Relaxed structures: Fm-3m HfC(100) on I4/mmm WSi2(110)

5 cells of HfC(100) on 3 of WSi2(110), with [001] along [1-11]; the film is strained by +1.5% and −2.7% in the plane and +0.4% along its normal. The learned potential PET-MAD placed the film on the substrate, for up to three pairs of terminations. DFT then relaxed up to 6 Å on each side of the interface, with the rest of the substrate held and the rest of the film rigid, and the same atoms of each slab alone.

The interface (25 C, 25 Hf, 36 Si and 18 W atoms), relaxed in r2SCAN+rVV10:
104
Lattice="4.508 0 0 -2.1859 11.751 0 0 0 36" pbc="T T F"
Si 3.411 0.643 6.525
Si 3.374 3.282 6.526
Si 1.18 4.56 6.525
Si 1.143 7.199 6.526
Si -1.052 8.477 6.525
Si -1.089 11.116 6.526
W 1.141 1.959 6.684
W -1.09 5.876 6.684
W 1.187 9.793 6.684
Si 2.262 1.307 8.809
Si 0.017 2.612 8.807
Si 0.03 5.224 8.809
Si 2.293 6.529 8.807
Si 2.307 9.141 8.809
Si 0.062 10.447 8.807
W 0.001 0.002 8.882
W 2.278 3.919 8.882
W 0.047 7.836 8.882
Si 3.393 0.648 11.086
W 1.138 1.958 11.086
Si 3.392 3.269 11.086
Si 1.162 4.565 11.086
W -1.093 5.876 11.086
Si 1.16 7.186 11.086
Si -1.069 8.482 11.086
W 1.184 9.793 11.086
Si -1.071 11.103 11.086
W 0 0 13.347
Si 2.261 1.302 13.339
W 2.264 3.905 13.332
W 0.058 7.845 13.332
Si 0.061 10.448 13.339
Si 0.021 2.606 13.359
Si 0.022 5.23 13.363
Si 2.3 6.521 13.363
Si 2.301 9.145 13.359
W -1.093 5.875 15.541
W 1.139 1.92 15.589
Si 3.375 3.31 15.574
Si -1.053 8.44 15.574
W 1.183 9.83 15.589
Si 3.388 0.647 15.675
Si 1.155 4.616 15.672
Si 1.167 7.134 15.672
Si -1.066 11.103 15.675
Si -0.007 2.635 17.626
Si 2.33 9.115 17.626
W 2.283 3.862 17.788
W 0.039 7.888 17.788
W 0 -0.001 18.034
Si 2.261 1.397 18.024
Si 0.062 10.352 18.024
Si 0.012 5.114 18.398
Si 2.31 6.636 18.398
C 2.274 2.392 20.037
C 0.048 9.359 20.036
C 0 0 20.258
Hf 2.254 0 20.304
Hf 0.024 2.369 20.278
Hf 2.298 9.381 20.278
C 0.04 4.792 20.372
C 2.282 6.959 20.372
Hf 2.288 4.722 20.461
Hf 0.035 7.028 20.46
Hf 0 0 22.549
C 2.254 0 22.584
C 0.018 2.348 22.555
Hf 2.269 2.334 22.636
Hf 0.027 4.667 22.649
Hf 2.295 7.084 22.649
Hf 0.054 9.416 22.636
C 2.304 9.402 22.555
C 2.285 4.664 22.655
C 0.037 7.086 22.655
C 0 0 24.931
Hf 2.254 0 24.931
Hf 0.014 2.35 24.931
C 2.268 2.35 24.931
C 0.027 4.7 24.931
Hf 2.281 4.7 24.931
Hf 0.041 7.05 24.931
C 2.295 7.05 24.931
C 0.055 9.401 24.931
Hf 2.309 9.401 24.931
Hf 0 0 27.212
Hf 2.268 2.351 27.212
Hf 0.027 4.701 27.212
Hf 2.295 7.051 27.212
Hf 0.055 9.401 27.212
C 0.013 2.348 27.268
C 2.28 4.698 27.268
C 0.04 7.048 27.268
C 2.308 9.399 27.268
C 0.067 11.749 27.268
Hf 0.013 2.349 29.476
Hf 2.281 4.699 29.476
Hf 0.041 7.049 29.476
Hf 2.308 9.399 29.476
Hf 0.068 11.749 29.476
C 2.268 2.348 29.558
C 0.027 4.698 29.558
C 2.295 7.048 29.558
C 0.055 9.398 29.558
C -2.186 11.748 29.558

The strained slab of Fm-3m HfC(100) alone (25 C and 25 Hf atoms), relaxed in r2SCAN+rVV10:
50
Lattice="4.508 0 0 -2.1859 11.751 0 0 0 22.4" pbc="T T F"
Hf 0.016 2.349 6.637
C 2.27 2.348 6.553
C 0.03 4.699 6.553
Hf 2.283 4.699 6.637
Hf 0.043 7.049 6.637
C 2.297 7.049 6.553
C 0.057 9.399 6.553
Hf 2.311 9.4 6.637
C -2.184 11.749 6.553
Hf 0.07 11.75 6.637
Hf 0.002 -0.001 8.903
C 0.016 2.349 8.86
Hf 2.27 2.349 8.903
Hf 0.03 4.699 8.903
C 2.283 4.699 8.86
C 0.043 7.049 8.86
Hf 2.297 7.05 8.903
Hf 0.057 9.4 8.903
C 2.311 9.4 8.86
C 0.07 11.75 8.86
C 0.002 -0.001 11.201
Hf 2.256 -0.001 11.201
Hf 0.016 2.349 11.201
C 2.27 2.349 11.201
C 0.03 4.699 11.201
Hf 2.283 4.699 11.201
Hf 0.043 7.05 11.201
C 2.297 7.05 11.201
C 0.057 9.4 11.201
Hf 2.311 9.4 11.201
Hf 0.002 0 13.482
C 0.015 2.347 13.538
Hf 2.27 2.35 13.482
Hf 0.03 4.7 13.482
C 2.283 4.697 13.538
C 0.042 7.048 13.538
Hf 2.297 7.05 13.482
Hf 0.057 9.4 13.482
C 2.31 9.398 13.538
C 0.07 11.748 13.538
Hf 0.015 2.348 15.746
Hf 2.283 4.698 15.746
Hf 0.043 7.048 15.746
Hf 2.31 9.398 15.746
Hf 0.07 11.749 15.746
C 2.27 2.347 15.828
C 0.03 4.697 15.828
C 2.297 7.047 15.828
C 0.057 9.398 15.828
C -2.184 11.748 15.828
